Relaxed structures from a DFT study of a vacancy of Ga next to a vacancy of P in GaP (F-43m)

They can include metastable forms and reference structures, such as a clean host or a free molecule. Learned potentials proposed many of the starting structures, and made any amorphous part.

A periodic cell (127 Ga and 127 P atoms), relaxed in DD-r2SCAN (10.7% exact exchange):
254
Lattice="-10.8878 10.8878 10.8878 10.8878 -10.8878 10.8878 10.8878 10.8878 -10.8878" pbc="T T T"
Ga 10.562 7.898 -7.897
P 12.266 6.798 -6.798
P 9.478 9.584 -6.798
Ga 10.869 5.416 -5.416
Ga 8.134 8.166 -5.426
P 6.801 4.084 -4.084
P 12.256 4.077 -4.077
P 9.521 6.809 -4.08
P 6.79 9.538 -4.077
Ga 5.422 2.729 -2.729
Ga 10.884 2.716 -2.716
Ga 16.36 2.703 -2.703
Ga 8.156 5.441 -2.718
Ga 13.616 5.439 -2.71
Ga 5.435 8.163 -2.721
Ga 10.88 8.158 -2.703
Ga 8.167 10.891 -2.724
Ga 5.446 13.606 -2.731
P 6.795 1.365 -1.365
P 12.252 1.362 -1.362
P 17.726 1.354 -1.354
P 4.08 4.09 -1.36
P 9.525 4.084 -1.361
P 14.98 4.079 -1.362
P 6.804 6.81 -1.361
P 12.25 6.802 -1.356
P 4.078 9.527 -1.36
P 9.523 9.531 -1.357
P 6.803 12.25 -1.362
P 4.078 14.969 -1.366
P 1.253 1.225 -1.225
Ga 2.622 2.704 -0.109
Ga 5.467 -0.011 0.011
Ga 10.893 0.001 0
Ga 16.35 0.01 -0.01
Ga 8.163 2.72 -0.003
Ga 13.616 2.723 0.001
Ga 5.431 5.449 -0.009
Ga 10.885 5.442 0.006
Ga 2.714 8.159 -0.006
Ga 8.162 8.168 0.004
Ga -0.001 10.882 0
Ga 5.445 10.882 -0.002
Ga 2.73 13.591 -0.007
Ga 0.011 16.308 0.011
P -1.225 1.225 1.254
P 4.089 1.409 1.304
P 6.831 -1.358 1.358
P 12.251 -1.36 1.36
P 17.704 -1.352 1.352
P 9.53 1.364 1.358
P 14.976 1.364 1.358
P 1.351 4.071 1.352
P 6.81 4.097 1.35
P 12.251 4.084 1.361
P 4.077 6.805 1.36
P 9.527 6.809 1.361
P 1.359 9.524 1.36
P 6.803 9.527 1.364
P 4.086 12.244 1.363
P 1.358 14.944 1.358
Ga 19.071 0.109 2.623
Ga -0.11 2.704 2.623
Ga 5.483 -2.708 2.709
Ga 10.896 -2.723 2.723
Ga 16.34 -2.7 2.7
Ga 8.184 0.007 2.73
Ga 13.617 0.006 2.715
Ga 10.891 2.725 2.72
Ga 16.339 2.731 2.717
Ga 5.461 2.753 2.722
Ga 2.7 5.435 2.7
Ga 8.166 5.452 2.725
Ga 13.608 5.451 2.724
Ga -0.006 8.159 2.715
Ga 5.437 8.164 2.721
Ga 10.881 8.173 2.729
Ga 2.722 10.879 2.723
Ga 8.164 10.887 2.729
Ga -0.008 13.591 2.73
Ga 5.448 13.598 2.729
Ga 2.708 16.292 2.709
Ga 2.99 0.325 2.99
P 6.803 -4.084 4.084
P 12.246 -4.087 4.087
P 17.684 -4.077 4.078
P 4.089 -1.379 4.09
P 9.531 -1.363 4.087
P 14.97 -1.36 4.078
P 1.303 1.409 4.09
P 6.807 1.367 4.079
P 12.248 1.36 4.079
P 17.685 1.36 4.081
P -1.361 4.09 4.081
P 4.077 4.091 4.078
P 9.526 4.083 4.078
P 14.968 4.086 4.08
P 1.359 6.805 4.078
P 6.801 6.808 4.081
P 12.247 6.81 4.083
P -1.361 9.527 4.079
P 4.086 9.529 4.087
P 9.523 9.53 4.089
P 1.362 12.244 4.087
P 6.809 12.25 4.093
P -1.367 14.969 4.079
P 4.083 14.972 4.084
Ga 16.324 -5.443 5.443
Ga 8.177 -2.728 5.449
Ga 13.611 -2.72 5.438
Ga 10.894 0.002 5.446
Ga 16.326 0.01 5.432
Ga -2.73 2.729 5.423
Ga 8.169 2.731 5.447
Ga 13.612 2.721 5.436
Ga -0.01 5.449 5.432
Ga 5.442 5.451 5.443
Ga 10.878 5.456 5.439
Ga -2.722 8.163 5.436
Ga 2.72 8.164 5.438
Ga -0.002 10.882 5.446
Ga -2.732 13.606 5.447
Ga 2.728 13.598 5.449
Ga 5.452 -5.452 5.452
Ga 10.896 -5.458 5.458
Ga 2.708 -2.708 5.484
Ga 0.011 -0.011 5.468
Ga 5.471 0.018 5.472
Ga 2.721 2.753 5.462
Ga 8.156 8.172 5.452
Ga 5.457 10.879 5.458
P 6.808 -6.809 6.809
P 12.237 -6.822 6.823
P 4.083 -4.084 6.803
P 9.525 -4.093 6.81
P 14.967 -4.081 6.802
P 1.358 -1.358 6.832
P 6.81 -1.369 6.811
P 12.248 -1.364 6.804
P -1.366 1.365 6.796
P 4.078 1.367 6.807
P 9.526 1.362 6.804
P 14.965 1.361 6.805
P -4.085 4.084 6.802
P 1.349 4.097 6.811
P 6.803 4.086 6.804
P 12.237 4.077 6.791
P -1.361 6.81 6.805
P 4.08 6.808 6.802
P 9.527 6.807 6.798
P -4.077 9.538 6.791
P 1.363 9.527 6.804
P 6.822 9.538 6.823
P -1.363 12.25 6.804
P 4.093 12.25 6.81
Ga 13.609 5.426 8.135
Ga -5.427 8.166 8.135
Ga 10.954 -8.245 8.246
Ga 8.184 -5.473 8.185
Ga 13.604 -5.452 8.157
Ga 5.448 -2.728 8.178
Ga 10.888 -2.729 8.165
Ga 2.73 0.007 8.185
Ga 8.171 0.003 8.172
Ga 13.608 -0.003 8.163
Ga -0.003 2.72 8.164
Ga 5.446 2.731 8.17
Ga 10.884 2.724 8.168
Ga -2.719 5.441 8.157
Ga 2.724 5.452 8.167
Ga 8.158 5.465 8.159
Ga 0.003 8.168 8.163
Ga 5.451 8.172 8.157
Ga 10.778 8.265 8.184
Ga 8.245 10.821 8.246
Ga -2.725 10.891 8.168
Ga 2.729 10.887 8.165
P 9.533 -6.839 9.534
P 6.809 -4.093 9.526
P 12.245 -4.088 9.524
P 4.086 -1.363 9.532
P 9.525 -1.365 9.526
P 1.357 1.364 9.531
P 6.803 1.362 9.526
P 12.245 1.358 9.524
P -1.362 4.084 9.526
P 4.077 4.083 9.527
P 9.522 4.092 9.523
P -4.081 6.809 9.522
P 1.36 6.809 9.528
P 6.798 6.807 9.528
P 12.191 6.799 9.479
P -1.358 9.531 9.524
P 4.088 9.53 9.524
P -6.799 9.584 9.479
P 9.662 9.634 9.663
Ga -7.898 7.898 10.563
Ga 8.183 8.265 10.779
Ga 5.457 -5.458 10.897
Ga 10.877 -5.462 10.878
Ga 2.722 -2.723 10.897
Ga 8.164 -2.729 10.889
Ga -0.001 0.001 10.894
Ga 5.445 0.002 10.894
Ga -2.717 2.716 10.885
Ga 2.72 2.725 10.892
Ga 8.167 2.724 10.885
Ga -5.416 5.416 10.87
Ga 0.006 5.442 10.886
Ga 5.438 5.456 10.878
Ga -2.704 8.158 10.881
Ga 2.729 8.173 10.882
Ga 8.245 -8.246 10.955
P 6.822 -6.822 12.238
P 4.086 -4.087 12.247
P 9.523 -4.088 12.245
P 6.803 -1.364 12.249
P 4.078 1.36 12.249
P 9.523 1.358 12.245
P 6.79 4.077 12.238
P 4.082 6.81 12.248
P 9.478 6.799 12.192
P 1.359 -1.36 12.252
P -1.363 1.362 12.253
P -4.078 4.077 12.257
P 1.36 4.084 12.252
P -6.799 6.798 12.267
P -1.356 6.802 12.251
Ga 8.156 -5.452 13.604
Ga 5.437 -2.72 13.612
Ga 2.714 0.006 13.617
Ga 8.162 -0.003 13.608
Ga 0 2.723 13.617
Ga 5.435 2.721 13.613
Ga -2.711 5.439 13.617
Ga 8.134 5.426 13.609
Ga 2.723 5.451 13.609
P 6.801 -4.081 14.968
P 4.077 -1.36 14.971
P 1.357 1.364 14.976
P 6.804 1.361 14.966
P -1.363 4.079 14.981
P 4.079 4.086 14.969
Ga 5.442 -5.443 16.325
Ga 2.7 -2.7 16.341
Ga 5.431 0.01 16.327
Ga 2.716 2.731 16.34
Ga -0.01 0.01 16.351
Ga -2.703 2.703 16.361
P 4.077 -4.077 17.685
P 1.351 -1.352 17.705
P -1.355 1.354 17.727
P 4.08 1.36 17.686
Ga 2.622 0.109 19.072

A periodic cell (127 Ga and 127 P atoms, charge -2), relaxed in DD-r2SCAN (10.7% exact exchange):
254
Lattice="-10.8878 10.8878 10.8878 10.8878 -10.8878 10.8878 10.8878 10.8878 -10.8878" pbc="T T T"
Ga 10.955 8.247 -8.247
P 6.812 6.813 -6.813
P 12.24 6.823 -6.822
P 9.531 9.535 -6.839
Ga 5.462 5.452 -5.452
Ga 10.9 5.459 -5.459
Ga 8.187 8.188 -5.473
Ga 5.454 10.898 -5.453
Ga 16.328 5.44 -5.44
P 6.834 4.096 -4.096
P 12.248 4.086 -4.086
P 17.682 4.074 -4.074
P 4.089 6.801 -4.084
P 9.534 6.816 -4.093
P 14.967 6.805 -4.082
P 6.809 9.526 -4.09
P 4.083 12.25 -4.082
P 9.525 12.248 -4.095
Ga 5.47 2.745 -2.745
Ga 10.893 2.723 -2.722
Ga 16.335 2.699 -2.699
Ga 2.749 5.441 -2.699
Ga 13.61 5.443 -2.72
Ga 8.183 5.456 -2.728
Ga 5.453 8.166 -2.726
Ga 10.894 8.174 -2.732
Ga 2.724 10.892 -2.717
Ga 8.167 10.891 -2.732
Ga 5.44 13.62 -2.721
Ga 2.696 16.366 -2.693
P 6.803 1.359 -1.359
P 12.253 1.359 -1.359
P 17.696 1.352 -1.352
P 4.07 4.032 -1.37
P 9.533 4.086 -1.358
P 14.967 4.082 -1.356
P 1.361 6.795 -1.36
P 6.799 6.791 -1.361
P 12.248 6.809 -1.36
P 4.086 9.524 -1.359
P 9.523 9.524 -1.363
P 6.804 12.249 -1.363
P 4.079 14.981 -1.362
P 1.354 17.734 -1.349
Ga 2.644 2.398 -0.314
Ga 5.447 -0.021 0.021
Ga 10.89 -0.002 0.002
Ga 16.344 -0.008 0.008
Ga 8.165 2.717 -0.006
Ga 13.611 2.726 0.015
Ga 0.035 5.397 0.009
Ga 5.425 5.41 -0.012
Ga 10.89 5.448 0.008
Ga 16.324 5.438 0.019
Ga 2.724 8.157 -0.002
Ga 8.162 8.159 0.001
Ga -0.002 10.889 0.003
Ga 5.448 10.887 0.003
Ga 10.886 10.885 -0.001
Ga 2.72 13.621 0.001
Ga 19.078 2.622 0.102
P 1.247 -1.232 1.232
P 20.531 1.234 1.223
P 1.382 3.907 1.219
P 4.039 1.323 1.32
P 4.072 6.777 1.349
P 6.821 -1.373 1.373
P 12.252 -1.364 1.364
P 17.713 -1.356 1.356
P 9.531 1.362 1.364
P 14.971 1.362 1.368
P 6.799 4.071 1.356
P 12.253 4.101 1.382
P 17.686 4.081 1.36
P -1.352 6.774 1.354
P 9.528 6.808 1.372
P 1.357 9.519 1.358
P 6.804 9.52 1.368
P 4.081 12.248 1.36
P 9.525 12.245 1.365
P -1.365 12.251 1.364
P 1.36 14.983 1.356
Ga 19.122 0.066 2.644
Ga -0.071 2.638 2.629
Ga 2.694 5.332 2.623
Ga 5.434 -2.727 2.727
Ga 10.888 -2.723 2.723
Ga 16.354 -2.704 2.704
Ga 2.657 -0.087 2.654
Ga 8.167 -0.002 2.726
Ga 13.614 0.003 2.727
Ga 5.399 2.695 2.674
Ga 10.887 2.727 2.728
Ga 16.335 2.728 2.735
Ga -2.726 5.426 2.73
Ga 8.157 5.436 2.72
Ga -0.001 8.143 2.716
Ga 5.433 8.144 2.716
Ga 10.886 8.172 2.745
Ga -2.725 10.887 2.729
Ga 2.718 10.883 2.718
Ga 8.173 10.879 2.737
Ga 0.006 13.62 2.715
Ga 5.442 13.611 2.725
Ga 2.722 16.349 2.722
Ga -2.701 16.361 2.7
Ga 13.602 5.478 2.763
P 1.354 1.349 4.042
P 1.366 6.746 4.03
P 6.806 -4.088 4.088
P 12.255 -4.084 4.085
P 4.082 -1.356 4.077
P 9.531 -1.363 4.09
P 14.976 -1.362 4.083
P 6.788 1.361 4.064
P 12.249 1.364 4.09
P 17.702 1.354 4.069
P -1.345 4.066 4.06
P 4.069 4.06 4.059
P 9.528 4.089 4.087
P 14.965 4.094 4.096
P -4.085 6.806 4.088
P 6.802 6.8 4.082
P 12.254 6.858 4.142
P -1.36 9.516 4.08
P 4.075 9.515 4.073
P 9.536 9.534 4.114
P -4.089 12.249 4.097
P 1.36 12.248 4.079
P 6.799 12.239 4.087
P -1.354 14.981 4.072
P 4.079 14.97 4.083
Ga 10.879 -5.436 5.436
Ga 2.722 -2.722 5.427
Ga 8.163 -2.725 5.448
Ga 13.619 -2.718 5.446
Ga -0.002 0.002 5.407
Ga 5.436 -0.007 5.434
Ga -2.724 2.726 5.422
Ga 2.696 2.693 5.41
Ga 8.152 2.722 5.432
Ga -0.01 5.427 5.424
Ga 5.429 5.428 5.423
Ga 2.714 8.125 5.41
Ga 0.003 10.88 5.44
Ga -2.705 13.616 5.432
Ga 2.722 13.608 5.446
Ga 10.889 0.003 5.45
Ga 13.605 2.733 5.457
Ga -5.459 5.465 5.461
Ga 10.878 5.464 5.461
Ga -2.731 8.168 5.452
Ga 8.162 8.159 5.463
Ga -5.463 10.9 5.478
Ga 5.436 10.87 5.45
Ga 8.154 13.604 5.453
P 12.275 -6.8 6.8
P 9.524 -4.089 6.815
P 1.36 -1.356 6.793
P 6.805 -1.36 6.807
P 12.251 -1.362 6.81
P 4.079 1.362 6.795
P 9.52 1.364 6.802
P -4.086 4.089 6.801
P 1.358 4.073 6.792
P 6.802 4.087 6.799
P 12.246 4.096 6.815
P -6.819 6.829 6.828
P -1.36 6.801 6.799
P 4.077 6.792 6.794
P 9.543 6.828 6.822
P -4.089 9.532 6.817
P 1.365 9.506 6.787
P 6.798 9.528 6.807
P -1.355 12.246 6.802
P 4.079 12.244 6.806
P 9.494 12.202 6.825
P -6.818 12.258 6.856
Ga 10.704 -8.003 8.004
Ga 8.154 -5.452 8.172
Ga 5.442 -2.725 8.165
Ga 10.892 -2.726 8.173
Ga 2.72 -0.001 8.155
Ga 8.165 0 8.168
Ga -0.008 2.72 8.154
Ga 5.44 2.722 8.156
Ga 10.879 2.734 8.168
Ga 2.717 5.431 8.155
Ga -2.736 5.456 8.166
Ga 8.164 5.466 8.162
Ga -5.489 8.214 8.193
Ga -0.001 8.16 8.161
Ga 5.447 8.153 8.16
Ga 10.817 8.259 8.25
Ga -2.723 10.894 8.171
Ga 2.723 10.873 8.162
Ga 8.19 10.786 8.266
Ga -8.244 11.202 8.491
P 6.799 -4.087 9.537
P 4.081 -1.36 9.528
P 9.525 -1.365 9.531
P 1.357 1.36 9.523
P 6.804 1.363 9.527
P 12.245 1.365 9.528
P -1.368 4.086 9.524
P 4.083 4.082 9.526
P 9.525 4.095 9.528
P -4.1 6.824 9.527
P 1.362 6.798 9.524
P 6.814 6.819 9.534
P -1.357 9.524 9.526
P 4.083 9.52 9.526
P 9.494 -6.825 9.574
P -6.849 9.568 9.565
P 9.643 9.665 9.654
Ga 8.234 8.244 10.822
Ga 2.718 -2.718 10.893
Ga 8.173 -2.737 10.897
Ga 5.448 -0.003 10.889
Ga -2.722 2.721 10.888
Ga 2.724 2.717 10.884
Ga 8.167 2.732 10.885
Ga 0.001 5.438 10.885
Ga -5.451 5.455 10.896
Ga 5.454 5.453 10.878
Ga 10.886 5.481 10.886
Ga -2.721 8.162 10.89
Ga 2.726 8.161 10.885
Ga -8.231 8.234 10.975
P -4.083 4.081 12.248
P -6.806 6.811 12.244
P 9.531 6.839 12.24
P 4.076 -4.073 12.261
P 1.357 -1.358 12.257
P 6.804 -1.368 12.256
P 4.086 1.36 12.252
P 1.363 4.078 12.25
P 6.809 4.09 12.25
P -1.357 6.798 12.251
P 4.088 6.806 12.25
Ga 5.433 -2.715 13.632
Ga 2.724 0.002 13.619
Ga 0.004 2.715 13.614
Ga 5.453 2.726 13.61
Ga -2.725 5.44 13.613
Ga 2.731 5.442 13.606
P 4.072 -1.349 14.999
P 1.361 1.36 14.981
P -1.363 4.073 14.977
P 4.089 4.084 14.975
Ga 2.749 2.699 16.335
Ga 2.694 -2.622 16.444
Ga 0.035 -0.008 16.379
P 1.382 -1.219 17.869

A periodic cell (127 Ga and 127 P atoms), relaxed in r2SCAN:
254
Lattice="-10.9039 10.9039 10.9039 10.9039 -10.9039 10.9039 10.9039 10.9039 -10.9039" pbc="T T T"
Ga 10.583 7.913 -7.913
P 12.285 6.808 -6.808
P 9.493 9.599 -6.809
Ga 10.885 5.425 -5.424
Ga 8.147 8.178 -5.435
P 6.811 4.09 -4.09
P 12.274 4.083 -4.083
P 9.535 6.819 -4.086
P 6.801 9.552 -4.083
Ga 5.43 2.733 -2.733
Ga 10.9 2.721 -2.72
Ga 16.384 2.707 -2.706
Ga 8.168 5.449 -2.722
Ga 13.636 5.447 -2.714
Ga 5.443 8.175 -2.725
Ga 10.896 8.17 -2.707
Ga 8.179 10.907 -2.728
Ga 5.454 13.626 -2.735
P 6.805 1.367 -1.367
P 12.27 1.364 -1.364
P 17.753 1.356 -1.356
P 4.085 4.095 -1.362
P 9.539 4.09 -1.363
P 15.003 4.084 -1.364
P 6.814 6.82 -1.363
P 12.268 6.812 -1.357
P 4.085 9.541 -1.362
P 9.537 9.545 -1.359
P 6.814 12.267 -1.364
P 4.084 14.99 -1.368
P 1.251 1.223 -1.223
Ga 2.625 2.707 -0.109
Ga 5.475 -0.011 0.012
Ga 10.909 0.001 -0.001
Ga 16.374 0.01 -0.01
Ga 8.175 2.724 -0.002
Ga 13.636 2.727 0.001
Ga 10.901 5.45 0.006
Ga 5.439 5.457 -0.01
Ga 2.718 8.171 -0.006
Ga 8.174 8.18 0.004
Ga -0.001 10.898 -0.001
Ga 5.454 10.898 -0.002
Ga 2.734 13.611 -0.007
Ga 0.011 16.332 0.012
P -1.223 1.223 1.252
P 4.094 1.411 1.305
P 6.841 -1.36 1.36
P 12.269 -1.362 1.362
P 17.731 -1.354 1.354
P 9.544 1.366 1.36
P 14.998 1.366 1.359
P 1.353 4.076 1.354
P 6.82 4.102 1.352
P 12.269 4.09 1.363
P 4.083 6.815 1.362
P 9.541 6.819 1.363
P 1.361 9.538 1.362
P 6.813 9.541 1.366
P 4.092 12.262 1.365
P 1.36 14.966 1.36
Ga 19.1 0.109 2.626
Ga -0.11 2.707 2.626
Ga 5.491 -2.713 2.713
Ga 10.912 -2.727 2.727
Ga 16.364 -2.704 2.704
Ga 8.196 0.007 2.734
Ga 13.637 0.006 2.719
Ga 10.907 2.729 2.724
Ga 16.363 2.735 2.721
Ga 5.468 2.756 2.726
Ga 2.703 5.443 2.704
Ga 8.178 5.46 2.729
Ga 13.628 5.459 2.728
Ga -0.007 8.171 2.719
Ga 5.445 8.176 2.725
Ga 10.897 8.185 2.734
Ga 2.726 10.895 2.727
Ga 8.176 10.903 2.733
Ga -0.008 13.611 2.734
Ga 5.456 13.618 2.733
Ga 2.712 16.316 2.713
Ga 2.99 0.321 2.991
P 6.813 -4.09 4.09
P 12.264 -4.093 4.093
P 17.71 -4.083 4.083
P 4.095 -1.381 4.096
P 9.546 -1.365 4.093
P 14.993 -1.362 4.084
P 1.305 1.411 4.094
P 6.817 1.369 4.085
P 12.266 1.363 4.085
P 17.712 1.362 4.086
P -1.363 4.095 4.086
P 4.083 4.097 4.083
P 9.54 4.089 4.084
P 14.99 4.092 4.086
P 1.361 6.815 4.084
P 6.811 6.818 4.087
P 12.265 6.82 4.09
P -1.363 9.541 4.085
P 4.092 9.543 4.093
P 9.537 9.545 4.095
P 1.364 12.262 4.093
P 6.819 12.268 4.1
P -1.369 14.99 4.085
P 4.089 14.994 4.09
Ga 13.631 -2.724 5.445
Ga 16.35 0.01 5.44
Ga -2.734 2.733 5.431
Ga 13.632 2.726 5.444
Ga -0.011 5.457 5.44
Ga 10.893 5.464 5.447
Ga -2.726 8.175 5.444
Ga 2.724 8.176 5.445
Ga 5.46 -5.46 5.461
Ga 10.912 -5.466 5.466
Ga 16.348 -5.451 5.451
Ga 2.712 -2.713 5.492
Ga 8.189 -2.732 5.457
Ga 0.011 -0.011 5.476
Ga 5.479 0.018 5.48
Ga 10.91 0.002 5.454
Ga 8.181 2.735 5.455
Ga 2.725 2.756 5.469
Ga 5.45 5.459 5.451
Ga 8.168 8.184 5.46
Ga -0.003 10.898 5.454
Ga 5.465 10.895 5.466
Ga -2.736 13.626 5.455
Ga 2.732 13.618 5.457
P 6.819 -6.819 6.82
P 12.255 -6.833 6.833
P 4.089 -4.09 6.814
P 9.539 -4.099 6.82
P 14.989 -4.087 6.812
P 1.36 -1.36 6.842
P 6.82 -1.371 6.821
P 12.266 -1.366 6.814
P -1.368 1.367 6.806
P 4.084 1.369 6.818
P 9.54 1.365 6.814
P 14.987 1.363 6.815
P -4.091 4.09 6.812
P 1.351 4.102 6.821
P 6.813 4.092 6.814
P 12.255 4.083 6.802
P -1.363 6.82 6.815
P 4.086 6.818 6.812
P 9.541 6.818 6.809
P 1.365 9.541 6.814
P -4.084 9.552 6.802
P 6.833 9.553 6.833
P -1.365 12.267 6.814
P 4.099 12.268 6.82
Ga 13.629 5.435 8.148
Ga -5.436 8.178 8.148
Ga 8.197 -5.481 8.198
Ga 13.624 -5.46 8.169
Ga 5.456 -2.732 8.19
Ga 10.904 -2.733 8.177
Ga 2.734 0.007 8.197
Ga 8.183 0.003 8.184
Ga 13.628 -0.003 8.175
Ga -0.003 2.724 8.176
Ga 5.454 2.735 8.182
Ga 10.901 2.728 8.18
Ga -2.723 5.449 8.169
Ga 2.728 5.46 8.179
Ga 8.17 5.474 8.171
Ga 0.003 8.18 8.175
Ga 5.46 8.184 8.169
Ga 10.794 8.278 8.197
Ga -2.729 10.907 8.18
Ga 2.733 10.903 8.177
Ga 10.97 -8.258 8.258
Ga 8.257 10.837 8.258
P 9.547 -6.849 9.548
P 6.819 -4.099 9.54
P 12.263 -4.095 9.538
P 4.092 -1.365 9.546
P 9.539 -1.367 9.54
P 1.359 1.366 9.545
P 6.814 1.365 9.541
P 12.263 1.36 9.538
P -1.364 4.09 9.539
P 4.083 4.089 9.541
P 9.536 4.099 9.537
P -4.087 6.819 9.535
P 1.362 6.819 9.541
P 6.808 6.818 9.542
P 12.208 6.81 9.494
P -1.36 9.545 9.538
P 4.094 9.545 9.538
P -6.81 9.599 9.494
P 9.68 9.653 9.681
Ga -7.914 7.913 10.583
Ga 8.196 8.278 10.795
Ga 5.465 -5.466 10.913
Ga 10.893 -5.471 10.894
Ga 2.726 -2.727 10.913
Ga 8.176 -2.733 10.905
Ga -0.001 0.001 10.91
Ga 5.454 0.002 10.91
Ga -2.721 2.721 10.901
Ga 2.724 2.729 10.907
Ga 8.179 2.729 10.901
Ga -5.425 5.425 10.886
Ga 0.006 5.45 10.902
Ga 5.446 5.464 10.894
Ga -2.708 8.17 10.897
Ga 2.733 8.185 10.898
Ga 8.257 -8.258 10.971
P 9.493 6.81 12.209
P 6.833 -6.833 12.255
P 4.092 -4.093 12.265
P 9.537 -4.095 12.263
P 1.361 -1.362 12.27
P 6.813 -1.366 12.267
P -1.365 1.364 12.271
P 4.085 1.363 12.267
P 9.537 1.36 12.263
P -4.084 4.083 12.275
P 1.362 4.09 12.27
P 6.801 4.083 12.256
P -6.809 6.808 12.285
P -1.358 6.812 12.269
P 4.089 6.82 12.266
Ga 8.168 -5.46 13.624
Ga 5.445 -2.724 13.632
Ga 2.718 0.006 13.637
Ga 8.174 -0.003 13.628
Ga 0 2.727 13.637
Ga 5.443 2.726 13.633
Ga -2.715 5.447 13.637
Ga 8.147 5.435 13.63
Ga 2.727 5.459 13.628
P 6.811 -4.087 14.99
P 4.083 -1.362 14.993
P 1.359 1.366 14.999
P 6.814 1.363 14.988
P -1.365 4.084 15.003
P 4.085 4.092 14.991
Ga 5.45 -5.451 16.349
Ga 2.703 -2.704 16.365
Ga -0.01 0.01 16.375
Ga 5.439 0.01 16.351
Ga -2.707 2.707 16.385
Ga 2.72 2.735 16.364
P 4.083 -4.083 17.711
P 1.353 -1.354 17.732
P 4.085 1.362 17.713
P -1.356 1.356 17.754
Ga 2.625 0.109 19.101
